Relaxed structures: Pnma ZrPtGe(100) on Pm-3m NbRh3(100)

1 cell of ZrPtGe(100) on 2 of NbRh3(100), with [010] along [010]; the film is strained by +0.4% and −3.0% in the plane and +1.5% along its normal. The learned potential PET-MAD placed the film on the substrate, for up to three pairs of terminations. DFT then relaxed up to 6 Å on each side of the interface, with the rest of the substrate held and the rest of the film rigid, and the same atoms of each slab alone.

The interface (8 Ge, 6 Nb, 8 Pt, 18 Rh and 8 Zr atoms), relaxed in r2SCAN+rVV10:
48
Lattice="3.8597 0 0 0 7.7194 0 0 0 38.4" pbc="T T F"
Rh 1.93 1.93 7.41
Rh 1.93 5.789 7.41
Nb 0.002 3.859 7.456
Nb 0.002 7.718 7.456
Rh 1.928 0 9.269
Rh 3.859 1.928 9.268
Rh 1.928 3.86 9.269
Rh 3.859 5.788 9.268
Rh 1.93 1.93 11.218
Rh 1.93 5.789 11.218
Nb 3.859 0.001 11.256
Nb 3.859 3.86 11.256
Rh 1.93 0.002 13.129
Rh 0 1.939 13.132
Rh 1.93 3.865 13.142
Rh 0 5.79 13.136
Rh 1.93 1.975 15.062
Nb 0 3.84 15.134
Rh 1.93 5.779 15.088
Nb 0 7.71 15.06
Rh 1.93 0.029 16.854
Rh 0 1.891 17.007
Rh 1.93 3.844 16.993
Rh 0 5.801 17.06
Zr 0 3.802 18.805
Zr 1.93 6.454 19.002
Pt 1.93 1.647 19.148
Ge 0 0.586 20.366
Ge 1.93 4.205 20.696
Pt 0 5.873 21.225
Zr 0 2.8 22.066
Zr 1.931 7.712 22.359
Pt 1.931 4.767 23.259
Ge 1.93 2.313 23.945
Ge 0.001 6.213 23.866
Pt 3.859 0.88 24.634
Zr 0.001 3.839 25.4
Zr 1.931 6.65 25.805
Pt 1.929 1.905 26.569
Ge 3.858 0.467 27.244
Ge 1.933 4.299 27.298
Pt 0.004 5.773 27.982
Zr 0.001 2.832 28.864
Zr 1.931 7.635 29.224
Pt 1.931 4.75 29.797
Ge 0.003 6.064 30.747
Pt 0.003 0.933 30.93
Ge 1.931 2.533 31.035

The strained slab of Pnma ZrPtGe(100) alone (8 Ge, 8 Pt and 8 Zr atoms), relaxed in r2SCAN+rVV10:
24
Lattice="3.8597 0 0 0 7.7194 0 0 0 25.6" pbc="T T F"
Zr 0.003 3.596 6.674
Zr 1.933 6.645 6.949
Pt 1.933 1.908 7.635
Ge 0.003 0.437 8.158
Ge 1.933 4.338 8.426
Pt 0.004 5.772 9.123
Zr 0.003 2.768 9.878
Zr 1.933 0.007 10.231
Pt 1.934 4.74 11.027
Ge 0.004 6.182 11.715
Ge 1.933 2.323 11.792
Pt 0.002 0.869 12.465
Zr 0.004 3.828 13.232
Zr 1.934 6.639 13.636
Pt 1.932 1.894 14.4
Ge 0.002 0.456 15.076
Ge 1.936 4.287 15.13
Pt 0.007 5.762 15.813
Zr 0.004 2.821 16.696
Zr 1.934 7.624 17.055
Pt 1.934 4.738 17.628
Ge 0.006 6.053 18.578
Pt 0.006 0.922 18.761
Ge 1.935 2.521 18.866

The interface (8 Ge, 6 Nb, 8 Pt, 18 Rh and 8 Zr atoms), relaxed in r2SCAN+rVV10:
48
Lattice="3.8597 0 0 0 7.7194 0 0 0 38.4" pbc="T T F"
Rh 0.002 1.93 7.297
Rh 1.933 3.857 7.297
Rh 0.002 5.789 7.297
Rh 1.933 7.717 7.297
Nb 0 0 9.053
Rh 1.93 1.929 9.095
Nb 0 3.859 9.053
Rh 1.93 5.788 9.095
Rh 1.929 -0.001 11.031
Rh 0.001 1.929 11.03
Rh 1.929 3.859 11.031
Rh 0.001 5.788 11.03
Rh 1.93 1.932 12.939
Nb 0 3.872 12.908
Nb 0 7.713 12.91
Rh 1.93 5.792 12.953
Rh 0 1.968 14.868
Rh 1.93 3.895 14.901
Rh 0 5.768 14.926
Rh 1.93 7.699 14.893
Nb 0.001 0.05 16.674
Rh 1.93 1.915 16.73
Nb 0 3.783 16.744
Rh 1.93 5.818 16.919
Pt 1.932 3.781 18.945
Zr 0.002 5.894 18.945
Zr 1.931 0.872 19.069
Ge 0.002 2.766 20.366
Ge 1.932 6.393 20.809
Pt 0.002 0.326 21.306
Zr 0.002 4.984 22.145
Zr 1.932 2.181 22.389
Pt 1.933 6.957 23.359
Ge 0.003 0.693 23.918
Ge 1.931 4.49 24.016
Pt 0.001 3.066 24.702
Zr 0.002 6.025 25.468
Zr 1.933 1.117 25.873
Pt 1.931 4.091 26.637
Ge 0 2.653 27.313
Ge 1.935 6.484 27.366
Pt 0.006 0.24 28.05
Zr 0.003 5.018 28.933
Zr 1.933 2.102 29.292
Pt 1.933 6.936 29.865
Ge 0.005 0.531 30.815
Pt 0.004 3.119 30.998
Ge 1.933 4.718 31.103

The interface (8 Ge, 6 Nb, 8 Pt, 18 Rh and 8 Zr atoms), relaxed in r2SCAN+rVV10:
48
Lattice="3.8597 0 0 0 7.7194 0 0 0 38.4" pbc="T T F"
Rh 0.002 1.93 7.425
Rh 1.933 3.857 7.425
Rh 0.002 5.789 7.425
Rh 1.933 7.717 7.425
Nb 0 0 9.181
Rh 1.93 1.929 9.223
Nb 0 3.859 9.181
Rh 1.93 5.788 9.223
Rh 1.929 -0.001 11.159
Rh 0.001 1.929 11.158
Rh 1.929 3.859 11.159
Rh 0.001 5.788 11.158
Nb 0 0.011 13.05
Nb 0 3.852 13.044
Rh 1.93 1.917 13.075
Rh 1.93 5.799 13.056
Rh 1.93 3.842 14.981
Rh 0 5.818 14.983
Rh 1.93 0.023 15.06
Rh 0 1.911 15.075
Nb 0 3.94 16.795
Rh 1.93 5.769 16.827
Rh 1.929 1.935 16.962
Nb 0 7.656 17.005
Ge 3.859 2.091 18.826
Pt 1.929 3.871 18.919
Ge 1.929 6.473 19.09
Pt 3.859 7.656 20.092
Zr 3.859 4.827 20.666
Zr 1.929 1.959 21.067
Pt 1.929 6.736 22.02
Ge 3.859 0.491 22.617
Ge 1.929 4.319 22.635
Pt 3.858 2.896 23.271
Zr 3.858 5.854 24.12
Zr 1.929 0.945 24.524
Pt 1.927 3.908 25.291
Ge 3.857 2.466 25.993
Ge 1.929 6.325 26.037
Pt 0.001 0.061 26.659
Zr 3.854 4.771 27.581
Zr 1.926 2.035 27.902
Pt 1.927 6.683 28.623
Ge 3.854 0.436 29.211
Ge 1.925 4.31 29.722
Pt 3.855 2.793 30.1
Zr 3.853 5.934 30.785
Zr 1.921 0.998 31.041

The strained slab of Pnma ZrPtGe(100) alone (8 Ge, 8 Pt and 8 Zr atoms), relaxed in r2SCAN+rVV10:
24
Lattice="3.8597 0 0 0 7.7194 0 0 0 25.6" pbc="T T F"
Pt 1.927 3.953 6.716
Ge 3.857 2.353 6.835
Ge 1.927 6.478 7.101
Pt 3.857 0.057 7.904
Zr 3.857 4.812 8.532
Zr 1.927 2.027 8.93
Pt 1.927 6.751 9.784
Ge 3.857 0.491 10.447
Ge 1.927 4.342 10.482
Pt 3.857 2.895 11.189
Zr 3.856 5.861 11.957
Zr 1.927 0.953 12.361
Pt 1.925 3.915 13.128
Ge 3.855 2.474 13.83
Ge 1.927 6.332 13.873
Pt 3.859 0.069 14.496
Zr 3.853 4.779 15.418
Zr 1.924 2.042 15.738
Pt 1.925 6.69 16.459
Ge 3.852 0.444 17.048
Ge 1.923 4.318 17.559
Pt 3.853 2.8 17.937
Zr 3.851 5.941 18.621
Zr 1.919 1.005 18.878
